Relaxed structures: Pm-3m YbHg(100) on Pbcn Rh2O3(100)

2 cells of YbHg(100) on 1 of Rh2O3(100), with [01-1] along [010]; the film is strained by +4.6% and +0.6% in the plane and −2.8% along its normal. The learned potential PET-MAD placed the film on the substrate, for up to three pairs of terminations. DFT then relaxed up to 6 Å on each side of the interface, with the rest of the substrate held and the rest of the film rigid, and the same atoms of each slab alone.

The interface (8 Hg, 42 O, 28 Rh and 8 Yb atoms), relaxed in r2SCAN+rVV10:
86
Lattice="5.1769 0 0 0 5.3801 0 0 0 51.84" pbc="T T F"
O 0.542 2.039 6.771
O 4.633 4.729 6.766
Rh 1.216 0.198 7.103
Rh 3.956 2.888 7.102
O 2.855 1.347 7.769
O 2.316 4.039 7.771
Rh 1.309 2.517 8.59
Rh 3.863 5.207 8.588
O 0.551 0.578 8.945
O 4.617 3.267 8.946
O 3.131 0.615 10.37
O 2.042 3.305 10.371
Rh 3.873 2.517 10.7
Rh 1.302 5.207 10.7
O 0.26 1.342 11.47
O 4.917 4.032 11.472
Rh 3.881 0.164 12.244
Rh 1.295 2.854 12.244
O 3.137 2.079 12.568
O 2.039 4.769 12.568
O 0.549 2.079 13.996
O 4.628 4.769 13.996
Rh 1.293 0.164 14.32
Rh 3.884 2.854 14.32
O 2.85 1.345 15.093
O 2.327 4.035 15.093
Rh 1.293 2.526 15.866
Rh 3.884 5.216 15.866
O 0.549 0.611 16.189
O 4.628 3.301 16.189
O 3.137 0.611 17.618
O 2.039 3.301 17.618
Rh 3.881 2.526 17.941
Rh 1.295 5.216 17.941
O 0.262 1.345 18.715
O 4.915 4.035 18.715
Rh 3.881 0.164 19.488
Rh 1.295 2.854 19.488
O 3.137 2.079 19.811
O 2.039 4.769 19.811
O 0.549 2.079 21.24
O 4.628 4.769 21.24
Rh 1.293 0.164 21.563
Rh 3.884 2.854 21.563
O 2.85 1.345 22.336
O 2.327 4.035 22.336
Rh 1.293 2.526 23.11
Rh 3.884 5.216 23.11
O 0.549 0.611 23.433
O 4.628 3.301 23.433
O 3.137 0.611 24.862
O 2.039 3.301 24.862
Rh 3.881 2.526 25.185
Rh 1.295 5.216 25.185
O 0.261 1.346 25.94
O 4.916 4.035 25.94
Rh 3.889 0.16 26.724
Rh 1.288 2.85 26.725
O 3.142 2.077 27.099
O 2.035 4.767 27.099
O 0.55 2.101 28.414
O 4.629 4.791 28.413
Rh 1.243 0.184 28.844
Rh 3.935 2.874 28.844
O 2.877 1.353 29.771
O 2.302 4.044 29.77
Rh 1.353 2.454 30.526
Rh 3.826 5.144 30.526
O 0.429 0.688 30.731
O 4.75 3.378 30.731
Yb 3.822 2.006 32.079
Yb 1.359 4.697 32.079
Hg 1.266 2.074 33.89
Hg 3.916 4.764 33.891
Yb 3.883 2.094 35.724
Yb 1.3 4.784 35.724
Hg 1.297 2.1 37.57
Hg 3.885 4.79 37.57
Yb 3.885 2.1 39.337
Yb 1.297 4.79 39.337
Hg 1.298 2.103 41.18
Hg 3.886 4.793 41.18
Yb 3.886 2.096 43.033
Yb 1.297 4.786 43.033
Hg 1.297 2.092 44.846
Hg 3.885 4.782 44.846

The slab of Pbcn Rh2O3(100) alone (42 O and 28 Rh atoms), relaxed in r2SCAN+rVV10:
70
Lattice="5.1769 0 0 0 5.3801 0 0 0 38.4" pbc="T T F"
O 0.542 2.039 7.259
O 4.633 4.729 7.254
Rh 1.216 0.198 7.591
Rh 3.956 2.888 7.591
O 2.855 1.347 8.257
O 2.316 4.039 8.259
Rh 1.309 2.517 9.079
Rh 3.863 5.207 9.076
O 0.551 0.578 9.434
O 4.617 3.267 9.434
O 3.131 0.615 10.859
O 2.042 3.305 10.86
Rh 3.873 2.517 11.189
Rh 1.302 5.207 11.189
O 0.26 1.342 11.959
O 4.917 4.032 11.961
Rh 3.881 0.164 12.733
Rh 1.295 2.854 12.733
O 3.137 2.079 13.056
O 2.039 4.769 13.056
O 0.549 2.079 14.485
O 4.628 4.769 14.485
Rh 1.293 0.164 14.808
Rh 3.884 2.854 14.808
O 2.85 1.345 15.581
O 2.327 4.035 15.581
Rh 1.293 2.526 16.355
Rh 3.884 5.216 16.355
O 0.549 0.611 16.678
O 4.628 3.301 16.678
O 3.137 0.611 18.107
O 2.039 3.301 18.107
Rh 3.881 2.526 18.43
Rh 1.295 5.216 18.43
O 0.262 1.345 19.203
O 4.915 4.035 19.203
Rh 3.881 0.164 19.977
Rh 1.295 2.854 19.977
O 3.137 2.079 20.3
O 2.039 4.769 20.3
O 0.549 2.079 21.728
O 4.628 4.769 21.728
Rh 1.293 0.164 22.052
Rh 3.884 2.854 22.052
O 2.85 1.345 22.825
O 2.327 4.035 22.825
Rh 1.293 2.526 23.598
Rh 3.884 5.216 23.598
O 0.549 0.611 23.922
O 4.628 3.301 23.922
O 3.137 0.611 25.35
O 2.039 3.301 25.35
Rh 3.881 2.526 25.673
Rh 1.295 5.216 25.673
O 0.264 1.352 26.446
O 4.913 4.042 26.446
Rh 3.875 0.175 27.215
Rh 1.302 2.865 27.215
O 3.124 2.077 27.541
O 2.053 4.767 27.542
O 0.554 2.108 28.955
O 4.624 4.798 28.955
Rh 1.318 0.169 29.314
Rh 3.86 2.858 29.314
O 2.855 1.333 30.117
O 2.323 4.024 30.117
Rh 1.216 2.483 30.788
Rh 3.962 5.173 30.789
O 0.538 0.653 31.128
O 4.64 3.342 31.127

The strained slab of Pm-3m YbHg(100) alone (8 Hg and 8 Yb atoms), relaxed in r2SCAN+rVV10:
16
Lattice="5.1769 0 0 0 5.3801 0 0 0 25.92" pbc="T T F"
Yb 3.888 2.086 6.765
Yb 1.299 4.775 6.764
Hg 1.299 2.084 8.429
Hg 3.887 4.776 8.428
Yb 3.886 2.085 10.314
Yb 1.298 4.775 10.313
Hg 1.297 2.085 12.12
Hg 3.886 4.775 12.12
Yb 3.886 2.085 13.887
Yb 1.297 4.775 13.887
Hg 1.299 2.088 15.73
Hg 3.887 4.778 15.73
Yb 3.886 2.081 17.582
Yb 1.298 4.771 17.582
Hg 1.297 2.077 19.395
Hg 3.886 4.767 19.395
